Relaxed structures: I4/mmm Sr2ZnN2(001) on Pnma CaH2(011)

6 cells of Sr2ZnN2(001) on 2 of CaH2(011), with [010] along [01-1]; the film is strained by +2.1% and −0.6% in the plane and −0.2% along its normal. The learned potential PET-MAD placed the film on the substrate, for up to three pairs of terminations. DFT then relaxed up to 6 Å on each side of the interface, with the rest of the substrate held and the rest of the film rigid, and the same atoms of each slab alone.

The interface (48 Ca, 96 H, 48 N, 48 Sr and 24 Zn atoms), relaxed in r2SCAN+rVV10:
264
Lattice="0 7.6349 0 -11.7693 0 0 0 0 57.6" pbc="T T F"
H -6.356 2.23 7.298
H -0.471 2.23 7.298
H -8.368 6.04 7.302
H -2.484 6.04 7.302
H -9.752 0.599 7.78
H -3.867 0.599 7.78
H -10.843 4.416 7.777
H -4.958 4.416 7.777
Ca -7.497 0.44 8.03
Ca -1.612 0.44 8.03
Ca -7.216 4.259 8.03
Ca -1.331 4.259 8.03
Ca -10.411 2.46 8.794
Ca -4.527 2.46 8.794
Ca -10.184 6.278 8.794
Ca -4.3 6.278 8.794
H -8.183 2.398 8.923
H -2.298 2.398 8.923
H -6.527 6.22 8.922
H -0.642 6.22 8.922
H -11.768 0.917 9.843
H -5.883 0.917 9.843
H -8.829 4.734 9.836
H -2.945 4.734 9.836
H -8.63 0.016 10.196
H -2.745 0.016 10.196
H -6.082 3.834 10.19
H -0.198 3.834 10.19
H -9.722 2.345 10.964
H -3.838 2.345 10.964
H -10.872 6.162 10.963
H -4.988 6.162 10.963
Ca -7.473 2.132 11.095
Ca -1.589 2.132 11.095
Ca -7.239 5.95 11.096
Ca -1.354 5.95 11.096
Ca -10.378 0.461 11.948
Ca -4.493 0.461 11.948
Ca -10.218 4.279 11.949
Ca -4.334 4.279 11.949
H -6.742 0.241 12.118
H -0.858 0.241 12.118
H -7.968 4.057 12.117
H -2.083 4.057 12.117
H -11.611 2.591 12.861
H -5.726 2.591 12.861
H -8.985 6.408 12.861
H -3.101 6.408 12.861
H -8.668 1.701 13.328
H -2.784 1.701 13.328
H -6.043 5.518 13.328
H -0.158 5.518 13.328
H -10.924 0.217 14.105
H -5.04 0.217 14.105
H -9.672 4.034 14.105
H -3.787 4.034 14.105
Ca -7.417 3.793 14.231
Ca -1.533 3.793 14.231
Ca -7.294 7.61 14.231
Ca -1.41 7.61 14.231
Ca -10.36 2.143 15.096
Ca -4.475 2.143 15.096
Ca -10.237 5.96 15.096
Ca -4.352 5.96 15.096
H -6.73 1.901 15.222
H -0.845 1.901 15.222
H -7.982 5.719 15.222
H -2.097 5.719 15.222
H -8.985 0.417 16
H -3.101 0.417 16
H -11.611 4.235 16
H -5.726 4.235 16
H -8.668 3.345 16.466
H -2.784 3.345 16.466
H -6.043 7.162 16.466
H -0.158 7.162 16.466
H -10.924 1.861 17.243
H -5.04 1.861 17.243
H -9.672 5.678 17.243
H -3.787 5.678 17.243
Ca -7.294 1.619 17.37
Ca -1.41 1.619 17.37
Ca -7.417 5.437 17.37
Ca -1.533 5.437 17.37
Ca -10.36 3.787 18.234
Ca -4.475 3.787 18.234
Ca -10.237 7.604 18.234
Ca -4.352 7.604 18.234
H -6.73 3.545 18.361
H -0.845 3.545 18.361
H -7.982 7.363 18.361
H -2.097 7.363 18.361
H -8.985 2.061 19.138
H -3.101 2.061 19.138
H -11.611 5.879 19.138
H -5.726 5.879 19.138
H -6.043 1.171 19.604
H -0.158 1.171 19.604
H -8.668 4.989 19.604
H -2.784 4.989 19.604
Ca -1.382 3.28 20.432
H -10.88 3.502 20.372
H -5.005 3.507 20.4
Ca -1.561 7.098 20.432
H -9.707 7.324 20.399
H -3.833 7.32 20.371
Ca -7.283 3.244 20.525
Ca -7.43 7.061 20.525
H -2.119 1.409 21.35
H -0.826 5.226 21.348
Ca -10.185 1.606 21.442
Ca -4.362 1.603 21.434
Ca -10.352 5.421 21.432
Ca -4.528 5.425 21.439
H -7.985 1.347 21.546
H -6.727 5.165 21.549
H -9.049 3.671 22.316
H -3.039 3.673 22.308
H -11.68 7.487 22.305
H -5.663 7.487 22.316
H -6.144 2.788 22.613
H -0.092 2.912 22.55
H -8.571 6.604 22.613
H -2.856 6.729 22.55
Ca -1.415 1.282 23.362
Ca -1.529 5.102 23.361
Ca -7.311 1.043 23.684
H -3.51 1.395 23.705
Ca -7.409 4.859 23.687
H -11.203 5.213 23.703
H -9.584 1.157 23.926
H -5.147 4.971 23.965
H -1.602 3.21 24.738
Ca -10.551 3.336 24.694
H -1.341 7.025 24.738
Ca -4.17 7.155 24.695
Ca -3.925 3.295 24.836
H -6.504 6.722 24.845
Ca -10.789 7.114 24.834
H -11.707 1.464 24.917
H -8.224 2.893 24.852
H -3.008 5.283 24.912
H -5.479 1.561 24.984
H -9.239 5.376 24.987
Sr -1.287 1.591 26.869
Sr -1.663 5.408 26.868
Sr -5.669 5.489 27.043
Sr -9.054 1.673 27.052
N -11.121 3.461 27.123
N -3.601 7.277 27.121
N -3.539 3.456 27.18
N -11.178 7.276 27.179
Sr -5.506 1.597 27.317
Sr -9.216 5.414 27.32
N -7.308 3.57 27.515
N -7.412 7.388 27.514
Zn -11.246 3.492 28.969
Zn -3.47 3.5 29.017
Zn -11.252 7.318 29.016
Zn -3.478 7.308 28.967
Zn -7.329 3.539 29.295
Zn -7.394 7.356 29.294
N -11.297 3.515 30.803
N -3.434 3.514 30.848
N -11.292 7.331 30.848
N -3.429 7.332 30.801
Sr -9.332 1.606 31.128
Sr -1.483 1.6 31.063
N -7.368 3.502 31.084
Sr -5.393 5.423 31.128
Sr -1.474 5.418 31.064
N -7.358 7.32 31.083
Sr -5.397 1.603 31.162
Sr -9.328 5.42 31.163
Sr -11.286 3.512 33.459
Sr -7.363 3.512 33.459
Sr -3.44 3.512 33.459
Sr -11.286 7.33 33.459
Sr -7.363 7.33 33.459
Sr -3.44 7.33 33.459
N -9.324 1.603 33.652
N -5.401 1.603 33.652
N -1.478 1.603 33.652
N -9.324 5.421 33.652
N -5.401 5.421 33.652
N -1.478 5.421 33.652
Zn -9.324 1.604 35.479
Zn -5.401 1.604 35.479
Zn -1.478 1.604 35.479
Zn -9.324 5.421 35.479
Zn -5.401 5.421 35.479
Zn -1.478 5.421 35.479
N -9.324 1.603 37.306
N -5.401 1.603 37.306
N -1.478 1.603 37.306
N -9.324 5.421 37.306
N -5.401 5.421 37.306
N -1.478 5.421 37.306
Sr -11.286 3.512 37.499
Sr -7.363 3.512 37.499
Sr -3.44 3.512 37.499
Sr -11.286 7.33 37.499
Sr -7.363 7.33 37.499
Sr -3.44 7.33 37.499
Sr -9.324 1.603 39.839
Sr -5.401 1.603 39.839
Sr -1.478 1.603 39.839
Sr -9.324 5.421 39.839
Sr -5.401 5.421 39.839
Sr -1.478 5.421 39.839
N -11.286 3.512 40.032
N -7.363 3.512 40.032
N -3.44 3.512 40.032
N -11.286 7.33 40.032
N -7.363 7.33 40.032
N -3.44 7.33 40.032
Zn -11.286 3.512 41.859
Zn -7.363 3.512 41.859
Zn -3.44 3.512 41.859
Zn -11.286 7.33 41.859
Zn -7.363 7.33 41.859
Zn -3.44 7.33 41.859
N -11.286 3.512 43.686
N -7.363 3.512 43.686
N -3.44 3.512 43.686
N -11.286 7.33 43.686
N -7.363 7.33 43.686
N -3.44 7.33 43.686
Sr -9.324 1.603 43.879
Sr -5.401 1.603 43.879
Sr -1.478 1.603 43.879
Sr -9.324 5.421 43.879
Sr -5.401 5.421 43.879
Sr -1.478 5.421 43.879
Sr -11.289 3.512 46.213
Sr -7.366 3.512 46.213
Sr -3.443 3.512 46.213
Sr -11.289 7.329 46.213
Sr -7.366 7.329 46.213
Sr -3.443 7.329 46.213
N -9.324 1.603 46.392
N -5.401 1.603 46.392
N -1.478 1.603 46.392
N -9.324 5.421 46.392
N -5.401 5.421 46.392
N -1.478 5.421 46.392
Zn -9.322 1.605 48.216
Zn -5.399 1.605 48.216
Zn -1.476 1.605 48.216
Zn -9.322 5.423 48.216
Zn -5.399 5.423 48.216
Zn -1.476 5.423 48.216
N -9.32 1.603 50.036
N -5.397 1.603 50.036
N -1.474 1.603 50.036
N -9.32 5.421 50.036
N -5.397 5.421 50.036
N -1.474 5.421 50.036
Sr -11.28 3.514 50.314
Sr -7.357 3.514 50.314
Sr -3.434 3.514 50.314
Sr -11.28 7.332 50.314
Sr -7.357 7.332 50.314
Sr -3.434 7.332 50.314

The strained slab of I4/mmm Sr2ZnN2(001) alone (48 N, 48 Sr and 24 Zn atoms), relaxed in r2SCAN+rVV10:
120
Lattice="0 7.6349 0 -11.7693 0 0 0 0 38.4" pbc="T T F"
Sr -9.33 1.606 7.601
Sr -5.406 1.607 7.6
Sr -1.484 1.606 7.601
Sr -9.331 5.423 7.6
Sr -5.409 5.425 7.601
Sr -1.484 5.424 7.601
N -11.299 3.514 7.821
N -7.376 3.515 7.821
N -3.453 3.514 7.821
N -11.299 7.331 7.821
N -7.376 7.332 7.821
N -3.453 7.332 7.821
Zn -11.292 3.514 9.645
Zn -7.369 3.515 9.645
Zn -3.446 3.514 9.645
Zn -11.292 7.332 9.645
Zn -7.369 7.332 9.645
Zn -3.446 7.332 9.645
N -11.288 3.514 11.465
N -7.365 3.514 11.465
N -3.442 3.514 11.465
N -11.288 7.331 11.465
N -7.365 7.332 11.465
N -3.441 7.331 11.465
Sr -9.327 1.605 11.663
Sr -5.404 1.605 11.663
Sr -1.48 1.605 11.663
Sr -9.326 5.422 11.663
Sr -5.403 5.422 11.663
Sr -1.48 5.422 11.663
Sr -11.287 3.513 13.988
Sr -7.364 3.513 13.988
Sr -3.441 3.513 13.988
Sr -11.287 7.331 13.988
Sr -7.364 7.331 13.988
Sr -3.441 7.331 13.988
N -9.326 1.605 14.181
N -5.403 1.605 14.181
N -1.48 1.605 14.181
N -9.326 5.422 14.181
N -5.403 5.422 14.181
N -1.48 5.422 14.181
Zn -9.326 1.605 16.008
Zn -5.403 1.605 16.008
Zn -1.48 1.605 16.008
Zn -9.326 5.422 16.008
Zn -5.403 5.422 16.008
Zn -1.48 5.422 16.008
N -9.326 1.605 17.835
N -5.403 1.605 17.835
N -1.48 1.605 17.835
N -9.326 5.422 17.835
N -5.403 5.422 17.835
N -1.48 5.422 17.835
Sr -11.287 3.513 18.029
Sr -7.364 3.513 18.029
Sr -3.441 3.513 18.029
Sr -11.287 7.331 18.029
Sr -7.364 7.331 18.029
Sr -3.441 7.331 18.029
Sr -9.326 1.605 20.369
Sr -5.403 1.605 20.369
Sr -1.48 1.605 20.369
Sr -9.326 5.422 20.369
Sr -5.403 5.422 20.369
Sr -1.48 5.422 20.369
N -11.288 3.513 20.561
N -7.365 3.513 20.561
N -3.442 3.513 20.561
N -11.288 7.331 20.561
N -7.365 7.331 20.561
N -3.442 7.331 20.561
Zn -11.287 3.513 22.389
Zn -7.365 3.513 22.389
Zn -3.441 3.513 22.389
Zn -11.287 7.331 22.389
Zn -7.365 7.331 22.389
Zn -3.441 7.331 22.389
N -11.287 3.513 24.216
N -7.364 3.513 24.216
N -3.441 3.513 24.216
N -11.287 7.331 24.216
N -7.364 7.331 24.216
N -3.441 7.331 24.216
Sr -9.326 1.605 24.409
Sr -5.403 1.605 24.409
Sr -1.48 1.605 24.409
Sr -9.326 5.422 24.409
Sr -5.403 5.422 24.409
Sr -1.48 5.422 24.409
Sr -11.291 3.513 26.742
Sr -7.368 3.513 26.742
Sr -3.445 3.513 26.742
Sr -11.291 7.331 26.742
Sr -7.368 7.331 26.742
Sr -3.445 7.331 26.742
N -9.326 1.604 26.922
N -5.403 1.604 26.922
N -1.48 1.604 26.922
N -9.326 5.422 26.922
N -5.403 5.422 26.922
N -1.48 5.422 26.922
Zn -9.323 1.606 28.746
Zn -5.4 1.606 28.746
Zn -1.477 1.606 28.746
Zn -9.323 5.424 28.746
Zn -5.4 5.424 28.746
Zn -1.477 5.424 28.746
N -9.322 1.604 30.566
N -5.399 1.604 30.566
N -1.476 1.604 30.566
N -9.322 5.422 30.566
N -5.399 5.422 30.566
N -1.476 5.422 30.566
Sr -11.282 3.515 30.844
Sr -7.359 3.515 30.844
Sr -3.436 3.515 30.844
Sr -11.282 7.333 30.844
Sr -7.359 7.333 30.844
Sr -3.436 7.333 30.844
